Relaxed point defects in Y2W3O12 (Pbcn)

Each is one defect in a periodic cell, named by the atoms that it adds and removes. Nearby atoms may have rearranged, and its site needn't be the most stable one. Unless it was free, the lattice is the bulk crystal's, which may come from another functional.

One interstitial Ag atom (AgO48W12Y8, charge +1), loosely relaxed in r2SCAN:
69
Lattice="0 10.0532 0 0 0 10.1561 14.0539 0 0" pbc="T T T"
O 10.845 2.111 0.101
O 10.367 6.854 0.218
Y 5.376 7.556 0.343
Y 1.734 2.508 0.352
O 13.66 1.774 0.746
O 7.494 6.788 0.67
O 9.083 4.35 0.846
O 11.942 9.511 0.789
W 12.036 1.197 1.127
W 9.052 6.108 1.169
O 8.024 1.242 1.423
O 13.165 6.322 1.392
O 1.152 4.26 1.644
O 5.918 9.288 1.684
O 2.339 1.41 2.198
O 4.773 6.435 2.196
W 0 5.281 2.537
W 7.086 0.24 2.568
O 11.72 1.458 2.849
O 9.289 6.403 2.905
O 12.897 4.224 3.382
O 8.216 9.242 3.443
O 6.215 1.285 3.71
O 0.882 6.27 3.719
W 2.046 1.077 3.923
W 5.028 6.084 3.923
O 5.127 4.323 4.161
O 2.027 9.371 4.185
O 0.472 1.767 4.386
O 6.556 6.827 4.444
Y 12.42 2.492 4.741
Y 8.678 7.503 4.787
O 3.333 1.813 4.905
O 3.691 6.753 4.892
O 10.371 3.206 5.294
O 10.741 8.197 5.273
Y 5.398 2.49 5.408
Y 1.672 7.531 5.397
O 13.606 8.277 5.658
O 7.53 3.168 5.907
O 12.053 0.656 5.957
O 9.012 5.648 6.016
W 12.058 8.944 6.205
W 9.091 3.902 6.31
O 13.192 3.711 6.483
O 7.921 8.738 6.485
O 5.871 0.744 6.754
O 1.035 5.88 6.861
O 4.747 3.649 7.23
O 2.263 8.637 7.266
W 7.04 9.777 7.623
W 14.008 4.742 7.672
O 11.86 8.578 7.94
O 9.473 3.612 8.051
O 8.207 0.774 8.476
O 12.741 5.661 8.614
O 0.872 3.719 8.786
O 6.168 8.776 8.801
W 5.02 3.983 8.953
W 2.013 8.96 8.997
O 5.047 5.736 9.226
O 1.952 0.664 9.266
O 6.586 3.283 9.442
Ag 11.43 4.09 9.374
O 0.47 8.228 9.512
Y 8.595 2.469 9.852
O 3.731 3.24 9.929
Y 12.409 7.608 9.873
O 3.333 8.254 9.955

One interstitial Ag atom (AgO48W12Y8, charge +3), relaxed in r2SCAN:
69
Lattice="0 10.0532 0 0 0 10.1561 14.0539 0 0" pbc="T T T"
O 10.928 2.327 0.099
O 10.299 6.924 0.141
Y 1.794 2.521 0.356
Y 5.291 7.597 0.382
O 13.697 1.811 0.74
O 7.428 6.714 0.713
O 11.869 9.617 0.669
O 9.282 4.381 0.788
W 12.057 1.287 1.087
W 9.019 6.168 1.174
O 12.909 6.158 1.3
O 8.111 1.253 1.445
O 1.102 4.299 1.583
O 5.964 9.319 1.681
O 2.326 1.434 2.225
O 4.737 6.436 2.221
W 13.967 5.269 2.474
W 7.132 0.26 2.578
O 11.739 1.482 2.814
O 9.284 6.454 2.879
O 12.934 4.176 3.414
O 8.23 9.23 3.45
O 0.771 6.367 3.57
O 6.273 1.31 3.721
W 4.996 6.061 3.943
W 2.071 1.067 3.951
O 5.169 4.302 4.167
O 2.063 9.355 4.19
O 0.498 1.735 4.454
O 6.507 6.84 4.466
Y 12.436 2.419 4.751
Y 8.619 7.514 4.827
O 3.377 1.797 4.914
O 3.622 6.657 4.909
O 10.703 8.157 5.232
Y 1.617 7.504 5.342
Y 5.435 2.477 5.439
O 10.417 3.197 5.366
O 13.565 8.264 5.512
O 12.014 0.599 5.966
O 7.602 3.101 6.037
O 9.007 5.619 5.977
W 12.037 8.882 6.15
W 9.142 3.902 6.372
O 13.155 3.605 6.543
O 7.904 8.692 6.534
O 5.859 0.705 6.773
O 0.798 5.914 6.872
O 2.132 8.619 7.238
O 4.889 3.656 7.284
W 13.901 4.688 7.711
W 7.034 9.76 7.65
O 11.906 8.422 7.878
O 9.554 3.728 8.146
O 8.234 0.775 8.45
O 12.541 5.514 8.686
O 0.865 3.755 8.803
O 6.198 8.787 8.873
W 5.102 4.009 9.01
W 1.971 8.991 8.967
O 1.906 0.696 9.22
O 5.056 5.762 9.271
O 6.692 3.381 9.552
O 0.468 8.232 9.579
Y 8.627 2.395 9.825
Ag 11.017 4.666 9.758
O 3.801 3.23 9.941
Y 12.44 7.717 9.88
O 3.325 8.314 9.888

One interstitial Ag atom (AgO48W12Y8, charge -1), relaxed in r2SCAN:
69
Lattice="0 10.0532 0 0 0 10.1561 14.0539 0 0" pbc="T T T"
O 10.764 1.753 0.153
Y 1.712 2.478 0.328
O 10.446 6.84 0.319
O 7.702 7.173 0.302
Y 5.469 7.464 0.419
O 9.118 4.443 0.622
O 13.615 1.824 0.678
O 12.181 9.373 0.887
W 12.074 1.074 1.147
W 8.961 6.184 1.092
O 7.957 1.4 1.407
O 13.253 6.272 1.401
O 5.973 9.325 1.642
O 1.208 4.193 1.691
Ag 6.633 4.695 2.029
O 2.301 1.37 2.196
O 4.352 6.812 2.278
W 7.052 0.359 2.538
W 0.05 5.228 2.557
O 9.197 6.572 2.828
O 11.774 1.387 2.876
O 12.92 4.204 3.407
O 8.189 9.43 3.494
O 6.079 1.383 3.624
O 0.923 6.233 3.731
W 4.953 6.168 3.843
W 2.001 1.039 3.92
O 4.778 4.405 4.227
O 1.902 9.336 4.177
O 0.459 1.787 4.395
O 6.475 6.923 4.401
Y 12.387 2.475 4.745
Y 8.589 7.573 4.731
O 3.302 1.719 4.92
O 3.733 6.844 4.99
O 10.326 3.211 5.135
O 10.684 8.222 5.32
Y 5.319 2.576 5.366
Y 1.688 7.483 5.422
O 7.454 3.267 5.649
O 13.564 8.173 5.721
O 9.009 5.697 5.92
O 12.102 0.621 5.97
W 9.03 3.931 6.13
W 12.036 8.912 6.246
O 13.145 3.674 6.481
O 7.814 8.719 6.505
O 5.872 0.829 6.723
O 1.13 5.741 6.759
O 4.709 3.615 7.276
O 2.267 8.62 7.267
W 14.043 4.695 7.631
W 6.952 9.793 7.637
O 9.33 3.534 7.836
O 11.824 8.59 7.986
O 8.156 0.731 8.507
O 12.896 5.717 8.525
O 0.896 3.664 8.762
O 5.998 8.836 8.787
W 5.042 3.949 8.989
W 2.064 8.901 9.016
O 5.089 5.714 9.205
O 2.006 0.606 9.317
O 6.611 3.205 9.377
O 0.528 8.16 9.526
Y 8.725 2.52 9.77
Y 12.436 7.485 9.861
O 3.4 8.18 9.924
O 3.736 3.221 9.969

One interstitial Ag atom (AgO48W12Y8, atomic moments summing to 0.5 μB), loosely relaxed in r2SCAN:
69
Lattice="0 10.0532 0 0 0 10.1561 14.0539 0 0" pbc="T T T"
O 10.736 1.732 0.17
O 10.333 6.923 0.223
Y 1.657 2.504 0.312
Y 5.378 7.549 0.318
O 7.502 6.821 0.603
O 13.586 1.826 0.686
O 9.168 4.366 0.79
O 12.163 9.364 0.909
W 12.054 1.066 1.166
W 9.044 6.119 1.15
O 7.935 1.36 1.415
O 13.167 6.279 1.374
O 5.906 9.32 1.619
O 1.165 4.234 1.66
O 2.285 1.398 2.169
O 4.701 6.485 2.183
W 7.026 0.306 2.529
Ag 7.018 4.184 2.521
W -0.001 5.26 2.529
O 11.755 1.39 2.89
O 9.326 6.474 2.876
O 12.895 4.226 3.397
O 8.156 9.326 3.432
O 6.104 1.339 3.65
O 0.881 6.283 3.684
W 1.994 1.066 3.894
W 4.998 6.114 3.902
O 1.909 9.361 4.145
O 4.894 4.353 4.233
O 0.451 1.8 4.376
O 6.541 6.821 4.443
Y 12.386 2.5 4.745
Y 8.666 7.55 4.736
O 3.301 1.756 4.888
O 3.71 6.885 4.856
O 10.323 3.205 5.215
O 10.714 8.24 5.286
Y 5.325 2.497 5.415
Y 1.638 7.519 5.384
O 7.452 3.244 5.667
O 13.576 8.229 5.747
O 8.997 5.692 5.94
O 12.086 0.657 5.977
W 9.013 3.93 6.177
W 12.031 8.951 6.247
O 13.154 3.715 6.462
O 7.916 8.752 6.465
O 5.88 0.764 6.724
O 1.141 5.779 6.729
O 2.273 8.642 7.23
O 4.768 3.59 7.296
W 14.047 4.741 7.607
W 7.023 9.776 7.608
O 9.271 3.581 7.903
O 11.774 8.63 7.979
O 8.175 0.748 8.496
O 12.891 5.768 8.489
O 6.119 8.755 8.745
O 0.893 3.719 8.751
W 5.032 3.925 9.025
W 2.01 8.95 8.964
O 1.935 0.653 9.245
O 5.051 5.684 9.279
O 6.594 3.233 9.523
O 0.474 8.208 9.457
Y 8.721 2.496 9.793
Y 12.409 7.516 9.831
O 3.334 8.245 9.922
O 3.724 3.192 9.983

One interstitial Ag atom (AgO48W12Y8, charge +2, atomic moments summing to 0.9 μB), loosely relaxed in r2SCAN:
69
Lattice="0 10.0532 0 0 0 10.1561 14.0539 0 0" pbc="T T T"
O 10.899 2.275 0.113
O 10.314 6.924 0.166
Y 1.769 2.533 0.357
Y 5.306 7.583 0.382
O 13.679 1.811 0.734
O 7.442 6.728 0.719
O 11.886 9.588 0.688
O 9.238 4.376 0.809
W 12.047 1.263 1.096
W 9.03 6.158 1.182
O 12.964 6.202 1.326
O 8.088 1.238 1.434
O 1.117 4.304 1.604
O 5.945 9.307 1.691
O 2.323 1.435 2.213
O 4.731 6.432 2.218
W 13.986 5.283 2.494
W 7.12 0.25 2.577
O 11.741 1.467 2.826
O 9.292 6.441 2.892
O 12.93 4.195 3.419
O 8.226 9.226 3.448
O 0.795 6.367 3.6
O 6.267 1.302 3.723
W 2.066 1.072 3.94
W 4.995 6.063 3.942
O 5.165 4.306 4.168
O 2.068 9.361 4.179
O 0.493 1.739 4.442
O 6.505 6.846 4.46
Y 12.436 2.437 4.754
Y 8.621 7.505 4.826
O 3.367 1.804 4.907
O 3.627 6.667 4.911
O 10.701 8.162 5.244
O 10.403 3.193 5.347
Y 5.423 2.478 5.433
Y 1.625 7.523 5.351
O 13.568 8.281 5.527
O 12.004 0.615 5.963
O 7.582 3.092 6.004
O 8.988 5.612 5.976
W 12.035 8.899 6.155
W 9.121 3.888 6.354
O 13.172 3.627 6.535
O 7.899 8.694 6.528
O 5.85 0.703 6.772
O 0.846 5.925 6.863
O 2.158 8.638 7.244
O 4.859 3.65 7.279
W 7.028 9.759 7.648
W 13.934 4.708 7.701
O 11.903 8.455 7.885
O 9.528 3.698 8.119
O 8.224 0.774 8.45
O 12.603 5.536 8.684
O 0.897 3.763 8.787
O 6.192 8.784 8.867
W 5.082 4.001 9.003
W 1.983 8.998 8.973
O 1.914 0.702 9.228
O 5.052 5.755 9.267
O 6.664 3.354 9.539
O 0.477 8.24 9.571
Ag 11.031 4.62 9.729
Y 8.619 2.403 9.826
O 3.784 3.23 9.944
Y 12.446 7.689 9.87
O 3.336 8.318 9.899

One interstitial P atom (O48PW12Y8, charge -3), loosely relaxed in r2SCAN:
69
Lattice="0 10.0532 0 0 0 10.1561 14.0539 0 0" pbc="T T T"
O 10.786 1.758 0.111
O 10.49 6.766 0.191
O 7.894 7.35 0.172
Y 1.729 2.38 0.344
Y 5.704 7.449 0.586
O 13.619 1.796 0.673
O 9.168 4.522 0.668
O 12.193 9.352 0.789
W 12.069 1.038 1.104
W 8.963 6.292 1.183
O 13.237 6.152 1.359
O 8.034 1.513 1.47
O 5.982 9.496 1.554
O 1.2 4.093 1.706
O 2.299 1.299 2.232
O 4.388 7.023 2.367
W 7.029 0.488 2.531
W 0.007 5.127 2.54
P 7.029 5.585 2.53
O 9.672 7.03 2.706
O 11.758 1.299 2.842
O 12.868 4.094 3.376
O 8.087 9.514 3.516
O 6.011 1.507 3.587
O 0.829 6.157 3.719
W 5.071 6.294 3.898
W 1.99 1.032 3.968
O 1.876 9.345 4.283
O 0.437 1.782 4.403
O 4.886 4.519 4.386
Y 8.367 7.456 4.472
Y 12.33 2.378 4.73
O 3.562 6.76 4.898
O 6.166 7.344 4.886
O 3.27 1.758 4.962
O 10.335 3.2 5.164
O 10.548 8.094 5.321
Y 5.313 2.652 5.388
Y 1.653 7.4 5.415
O 13.447 8.026 5.58
O 7.47 3.189 5.715
O 8.924 5.679 5.813
O 12.022 0.498 5.865
W 9.019 3.94 6.131
W 11.939 8.778 6.158
O 13.128 3.542 6.487
O 7.94 8.83 6.46
O 5.886 0.845 6.711
O 1.118 5.609 6.723
O 2.211 8.471 7.32
O 4.718 3.651 7.355
W 14.052 4.567 7.618
W 7.028 9.834 7.608
O 9.334 3.652 7.857
O 11.844 8.472 7.916
O 8.17 0.846 8.505
O 12.93 5.603 8.514
O 0.924 3.542 8.746
O 6.115 8.831 8.756
W 5.037 3.94 9.08
W 2.116 8.773 9.08
O 2.033 0.493 9.376
O 5.13 5.68 9.395
O 6.588 3.195 9.491
O 0.611 8.017 9.658
Y 8.747 2.659 9.829
Y 12.389 7.394 9.828
O 3.509 8.087 9.913
O 3.724 3.2 10.053

One interstitial P atom (O48PW12Y8, charge -1), loosely relaxed in r2SCAN:
69
Lattice="0 10.0532 0 0 0 10.1561 14.0539 0 0" pbc="T T T"
O 10.75 1.719 0.163
O 10.436 6.853 0.307
Y 5.397 7.521 0.292
Y 1.679 2.547 0.396
O 7.551 6.832 0.612
O 13.58 1.922 0.777
O 9.048 4.352 0.837
O 12.238 9.388 0.941
W 12.066 1.087 1.192
W 9.075 6.103 1.166
O 1.407 4.608 1.305
O 13.361 6.137 1.3
O 7.945 1.298 1.38
O 5.942 9.262 1.629
O 2.191 0.976 1.95
O 4.828 6.406 2.118
W 7.1 0.221 2.518
W 0.132 5.275 2.698
P 2.237 4.144 2.838
O 11.679 1.396 2.901
O 9.246 6.361 2.921
O 8.29 9.226 3.331
O 12.967 4.17 3.375
W 1.995 1.126 3.725
O 6.228 1.195 3.72
O 0.444 6.608 3.833
W 4.969 6.089 3.869
O 5.276 4.37 4.234
O 0.368 1.647 4.252
O 2.041 9.479 4.272
O 6.452 6.942 4.376
O 3.352 1.88 4.642
Y 12.421 2.471 4.752
O 3.619 6.787 4.806
Y 8.649 7.509 4.757
O 10.355 3.248 5.219
Y 5.351 2.465 5.356
Y 1.623 7.607 5.416
O 10.705 8.149 5.411
O 7.524 3.059 5.789
O 13.584 8.348 5.931
O 8.858 5.636 5.96
O 11.951 0.666 6.052
W 9.034 3.881 6.225
O 13.213 3.724 6.425
O 7.885 8.818 6.388
W 11.982 8.962 6.372
O 1.212 5.786 6.73
O 5.792 0.754 6.774
O 4.759 3.583 7.227
O 2.339 8.657 7.274
W 0.044 4.75 7.588
W 7.01 9.798 7.586
O 9.377 3.581 7.948
O 11.743 8.638 8.105
O 12.938 5.803 8.438
O 8.173 0.779 8.45
O 0.897 3.698 8.735
O 6.193 8.72 8.733
W 5.04 3.908 8.955
W 2.066 9.045 8.989
O 1.962 0.756 9.17
O 5.07 5.671 9.225
O 6.612 3.221 9.429
O 0.533 8.304 9.495
Y 8.728 2.488 9.806
O 3.755 3.163 9.927
Y 12.55 7.452 9.941
O 3.407 8.37 9.955

One interstitial P atom (O48PW12Y8, charge +1), loosely relaxed in r2SCAN:
69
Lattice="0 10.0532 0 0 0 10.1561 14.0539 0 0" pbc="T T T"
Y 1.758 2.527 0.29
Y 5.406 7.542 0.284
O 10.474 1.414 0.36
O 10.483 6.918 0.389
O 7.548 6.81 0.615
O 9.134 4.37 0.823
O 12.511 9.595 0.878
O 13.49 2.238 1.01
W 9.087 6.118 1.173
W 11.894 1.142 1.366
O 7.757 1.348 1.363
P 12.518 3.606 1.417
O 1.467 4.482 1.549
O 13.526 6.645 1.493
O 5.836 9.244 1.672
O 4.759 6.389 2.108
O 2.159 1.412 2.177
W 0.151 5.292 2.395
W 6.989 0.241 2.524
O 9.238 6.352 2.928
O 12.934 3.933 3.047
O 11.573 1.157 3.103
O 8.212 9.271 3.325
O 6.109 1.203 3.73
W 4.983 6.093 3.848
W 1.942 1.045 3.912
O 0.779 5.982 3.904
O 5.048 4.338 4.132
O 1.875 9.336 4.16
O 0.399 1.773 4.429
O 6.506 6.842 4.374
Y 8.617 7.55 4.744
O 3.27 1.76 4.848
O 3.623 6.8 4.763
Y 12.356 2.425 4.907
O 10.343 3.248 5.241
O 10.7 8.228 5.288
Y 5.342 2.493 5.365
Y 1.634 7.49 5.43
O 7.475 3.199 5.757
O 13.552 8.184 5.786
O 8.937 5.691 5.98
O 12.081 0.626 6.094
W 9.019 3.933 6.234
W 12.005 8.902 6.283
O 13.132 3.851 6.42
O 7.867 8.825 6.402
O 5.791 0.794 6.765
O 1.162 5.834 6.911
O 4.719 3.649 7.195
O 2.353 8.705 7.178
W 6.993 9.825 7.585
W 14.01 4.779 7.675
O 9.332 3.593 7.955
O 11.72 8.548 8.003
O 8.154 0.819 8.435
O 12.874 5.776 8.612
O 0.761 3.651 8.794
O 6.161 8.783 8.757
W 5.004 3.987 8.913
W 2.05 8.984 8.912
O 5.003 5.741 9.169
O 1.877 0.682 9.251
O 0.53 8.178 9.328
O 6.574 3.323 9.406
Y 8.61 2.514 9.816
O 3.726 3.219 9.901
Y 12.483 7.623 9.877
O 3.362 8.303 9.894

One interstitial P atom (O48PW12Y8, charge +3), loosely relaxed in r2SCAN:
69
Lattice="0 10.0532 0 0 0 10.1561 14.0539 0 0" pbc="T T T"
O 10.685 1.798 0.247
Y 1.434 2.622 0.166
O 3.433 8.923 0.188
O 10.392 6.735 0.3
Y 5.483 7.384 0.286
O 7.537 7.001 0.73
P 4.087 0.322 0.758
O 13.592 1.673 0.758
O 11.994 9.317 0.892
O 8.833 4.387 0.97
W 11.982 1.013 1.184
O 13.342 6.22 1.246
O 7.793 1.144 1.319
W 9.025 6.131 1.253
O 1.28 4.141 1.722
O 5.232 9.624 1.708
O 2.93 0.791 1.806
O 4.876 6.605 2.243
W 6.851 0.296 2.519
W 0.088 5.24 2.491
O 11.702 1.304 2.912
O 9.284 6.46 2.974
O 12.94 4.232 3.319
O 7.825 9.121 3.297
W 2.268 0.932 3.649
O 6.312 1.449 3.71
O 0.939 6.288 3.653
O 0.717 1.729 3.776
W 5.057 6.147 3.971
O 5.024 4.377 4.166
O 2.094 9.375 4.296
O 3.448 1.778 4.625
O 6.601 6.767 4.564
Y 12.412 2.497 4.653
O 3.741 6.871 4.919
Y 8.713 7.552 4.876
O 10.4 3.151 5.299
Y 1.652 7.426 5.413
O 10.716 8.404 5.366
Y 5.442 2.62 5.467
O 13.62 8.166 5.738
O 7.527 3.285 5.793
O 12.368 0.693 5.933
O 9.128 5.693 5.996
O 13.193 3.777 6.297
W 9.119 3.934 6.261
W 12.139 9.01 6.256
O 7.804 8.754 6.555
O 5.809 0.794 6.744
O 1.188 5.767 6.765
O 4.681 3.608 7.299
O 2.367 8.471 7.429
W 13.947 4.815 7.515
W 6.937 9.83 7.671
O 9.349 3.618 8
O 11.936 8.757 8.007
O 12.762 5.893 8.275
O 8.102 0.835 8.485
O 0.658 3.798 8.767
O 6.022 8.895 8.916
O 1.725 0.718 9.018
W 4.91 3.897 9.033
W 1.986 9.039 9.04
O 4.889 5.673 9.316
O 6.46 3.216 9.548
O 0.542 8.234 9.599
Y 8.678 2.557 9.824
Y 12.356 7.494 9.819
O 3.571 3.143 9.938

One interstitial P atom (O48PW12Y8, charge -2, atomic moments summing to 0.5 μB), loosely relaxed in r2SCAN:
69
Lattice="0 10.0532 0 0 0 10.1561 14.0539 0 0" pbc="T T T"
O 7.793 7.243 0.016
O 10.747 1.756 0.163
Y 1.709 2.411 0.338
O 9.15 4.545 0.368
O 10.483 6.874 0.46
Y 5.581 7.395 0.494
O 13.596 1.84 0.687
O 12.205 9.381 0.857
W 8.853 6.216 1.033
W 12.061 1.071 1.146
O 7.99 1.42 1.439
O 13.293 6.215 1.427
O 1.236 4.127 1.72
O 6.106 9.258 1.697
O 2.284 1.3 2.21
P 6.813 5.141 2.165
O 4.27 6.831 2.275
W 7.095 0.384 2.582
W 0.073 5.164 2.583
O 9.103 6.774 2.769
O 11.765 1.348 2.883
O 12.927 4.142 3.417
O 6.028 1.381 3.602
O 8.244 9.564 3.62
W 4.994 6.14 3.778
O 0.928 6.162 3.773
W 1.989 0.991 3.941
O 4.692 4.402 4.224
O 1.896 9.294 4.219
O 0.446 1.742 4.407
O 6.447 6.984 4.449
Y 8.568 7.591 4.722
Y 12.371 2.424 4.759
O 3.284 1.681 4.939
O 3.757 6.836 4.958
O 10.318 3.181 5.106
Y 5.297 2.601 5.328
O 10.702 8.167 5.35
Y 1.761 7.411 5.443
O 7.432 3.263 5.608
O 13.583 8.111 5.713
O 9.012 5.679 5.881
O 12.131 0.569 5.983
W 9.012 3.912 6.087
W 12.066 8.852 6.257
O 13.126 3.639 6.489
O 7.798 8.733 6.537
O 5.862 0.858 6.734
O 1.136 5.679 6.783
O 4.68 3.633 7.246
O 2.268 8.512 7.327
W 14.035 4.645 7.648
W 6.929 9.812 7.661
O 9.292 3.49 7.786
O 11.875 8.526 7.999
O 8.135 0.747 8.536
O 12.896 5.669 8.547
O 0.879 3.599 8.774
O 5.958 8.867 8.807
W 5.011 3.916 8.97
W 2.092 8.802 9.081
O 5.1 5.663 9.261
O 2.018 0.517 9.379
O 6.561 3.154 9.371
O 0.565 8.06 9.611
Y 8.698 2.563 9.789
Y 12.405 7.428 9.913
O 3.703 3.191 9.951
O 3.444 8.088 9.961

One interstitial P atom (O48PW12Y8, atomic moments summing to 0.5 μB), loosely relaxed in r2SCAN:
69
Lattice="0 10.0532 0 0 0 10.1561 14.0539 0 0" pbc="T T T"
O 10.722 1.661 0.172
Y 1.645 2.426 0.158
O 10.486 6.751 0.292
Y 5.455 7.511 0.285
O 13.592 1.744 0.544
O 7.594 6.815 0.573
O 9.037 4.315 0.914
O 12.175 9.3 0.94
W 12.077 1.012 1.125
W 9.095 6.075 1.171
O 13.476 6.215 1.208
O 7.937 1.264 1.391
O 1.19 4.155 1.616
O 5.927 9.234 1.658
O 2.224 1.423 2.103
O 4.937 6.374 2.144
W 7.071 0.222 2.541
W 14.02 5.408 2.717
O 11.847 1.398 2.847
P 2.176 4.513 2.92
O 9.256 6.405 2.914
O 12.873 4.242 3.392
O 8.253 9.262 3.405
O 6.173 1.235 3.694
W 2.014 1.112 3.849
W 5.053 6.134 3.905
O 0.115 6.757 3.872
O 1.983 9.407 4.105
O 5.225 4.399 4.26
O 0.458 1.778 4.395
O 6.505 6.979 4.485
Y 12.383 2.474 4.739
O 3.582 6.78 4.694
O 3.346 1.81 4.806
Y 8.719 7.534 4.78
O 10.36 3.241 5.257
Y 1.577 7.583 5.339
Y 5.397 2.476 5.387
O 10.801 8.147 5.357
O 7.523 3.128 5.808
O 11.936 0.698 6.027
O 8.929 5.663 5.987
O 13.653 8.453 6.031
W 9.051 3.909 6.262
O 13.191 3.691 6.423
W 12.003 9.002 6.369
O 7.981 8.797 6.454
O 1.173 5.756 6.601
O 5.861 0.732 6.728
O 2.426 8.55 7.186
O 4.766 3.559 7.263
W 0.02 4.766 7.525
W 7.049 9.788 7.597
O 9.364 3.602 7.989
O 11.682 8.693 8.093
O 12.911 5.833 8.342
O 8.18 0.786 8.476
O 0.907 3.783 8.717
O 6.184 8.735 8.737
W 2.112 8.908 8.898
W 5.032 3.902 8.988
O 2.085 0.624 9.124
O 5.094 5.662 9.234
O 0.531 8.244 9.351
O 6.58 3.193 9.494
Y 8.708 2.483 9.837
Y 12.502 7.478 9.83
O 3.382 8.197 9.925
O 3.704 3.208 9.957

One interstitial P atom (O48PW12Y8, charge +2, atomic moments summing to 0.8 μB), loosely relaxed in r2SCAN:
69
Lattice="0 10.0532 0 0 0 10.1561 14.0539 0 0" pbc="T T T"
O 10.664 1.819 0.232
Y 1.501 2.543 0.177
O 10.358 6.804 0.256
Y 5.403 7.483 0.306
O 3.489 8.914 0.296
P 3.995 0.368 0.712
O 13.559 1.724 0.708
O 7.503 7.087 0.731
O 12.001 9.338 0.837
O 8.788 4.459 0.909
W 11.974 1.031 1.15
W 8.989 6.202 1.21
O 7.812 1.194 1.322
O 13.317 6.163 1.265
O 5.275 9.696 1.694
O 1.276 4.085 1.752
O 2.933 0.855 1.905
O 4.864 6.587 2.245
W 6.837 0.35 2.511
W 0.091 5.196 2.506
O 11.711 1.299 2.889
O 9.276 6.502 2.935
O 7.785 9.15 3.304
O 12.939 4.205 3.354
W 2.25 0.933 3.703
O 6.289 1.507 3.7
O 0.943 6.256 3.656
O 0.682 1.715 3.833
W 5.036 6.132 3.969
O 4.996 4.362 4.15
O 2.082 9.349 4.283
O 6.583 6.741 4.574
O 3.409 1.765 4.726
Y 12.439 2.45 4.654
Y 8.672 7.565 4.834
O 3.722 6.854 4.92
O 10.41 3.129 5.296
O 10.684 8.386 5.328
Y 1.643 7.425 5.436
Y 5.417 2.621 5.471
O 13.569 8.083 5.683
O 7.527 3.277 5.776
O 12.368 0.639 5.932
O 9.129 5.685 5.934
W 9.119 3.931 6.235
W 12.117 8.952 6.229
O 13.191 3.724 6.314
O 7.828 8.78 6.53
O 5.825 0.81 6.732
O 1.194 5.718 6.76
O 4.675 3.658 7.286
O 2.291 8.574 7.324
W 13.976 4.746 7.529
W 6.958 9.848 7.654
O 9.341 3.639 7.979
O 11.912 8.66 7.972
O 12.804 5.811 8.329
O 8.122 0.854 8.476
O 0.705 3.692 8.733
O 6.046 8.899 8.875
W 4.927 3.971 9.018
W 2.006 8.882 9.039
O 4.965 5.746 9.281
O 2.137 0.638 9.429
O 6.462 3.242 9.523
O 0.513 8.163 9.619
Y 8.652 2.585 9.821
Y 12.392 7.466 9.823
O 3.581 3.292 9.955

One interstitial F atom (FO48W12Y8, charge -1), loosely relaxed in r2SCAN:
69
Lattice="0 10.0532 0 0 0 10.1561 14.0539 0 0" pbc="T T T"
O 7.896 7.413 0.042
O 10.712 1.821 0.19
Y 1.681 2.427 0.336
O 10.502 6.714 0.384
Y 5.632 7.409 0.401
O 8.851 4.512 0.591
O 13.573 1.822 0.657
O 12.113 9.392 0.847
W 8.882 6.267 1.011
W 12.028 1.09 1.14
O 7.938 1.388 1.408
O 13.276 6.259 1.465
F 6.805 5.851 1.588
O 1.218 4.156 1.719
O 6.031 9.242 1.68
O 2.234 1.31 2.217
O 4.431 6.689 2.264
W 7.072 0.332 2.549
W 0.078 5.202 2.602
O 9.072 6.649 2.761
O 11.766 1.379 2.88
O 12.943 4.184 3.455
O 8.245 9.476 3.533
O 6.05 1.329 3.613
O 0.967 6.202 3.771
W 4.943 6.181 3.884
W 1.993 1.024 3.957
O 5.032 4.401 4.061
O 1.99 9.327 4.279
O 0.433 1.72 4.447
O 6.475 6.953 4.364
Y 8.598 7.581 4.716
Y 12.371 2.445 4.765
O 3.285 1.81 4.891
O 3.704 6.763 5.028
O 10.324 3.2 5.151
Y 5.346 2.561 5.324
O 10.691 8.176 5.354
Y 1.669 7.462 5.49
O 7.465 3.246 5.643
O 13.571 8.179 5.717
O 8.995 5.689 5.887
O 12.064 0.597 6.001
W 9.026 3.928 6.136
W 12.037 8.887 6.272
O 13.089 3.655 6.508
O 7.812 8.726 6.497
O 5.862 0.828 6.691
O 1.105 5.695 6.782
O 4.693 3.653 7.181
O 2.294 8.508 7.365
W 6.934 9.795 7.625
W 14.011 4.657 7.656
O 9.299 3.559 7.852
O 11.863 8.548 8.011
O 8.115 0.741 8.514
O 12.886 5.688 8.567
O 5.945 8.834 8.741
O 0.859 3.607 8.771
W 4.99 3.912 8.92
W 2.115 8.806 9.118
O 5.124 5.653 9.228
O 2.045 0.516 9.409
O 6.508 3.111 9.359
O 0.58 8.069 9.645
Y 8.652 2.554 9.788
O 3.66 3.219 9.89
Y 12.445 7.454 9.915
O 3.465 8.092 10.005
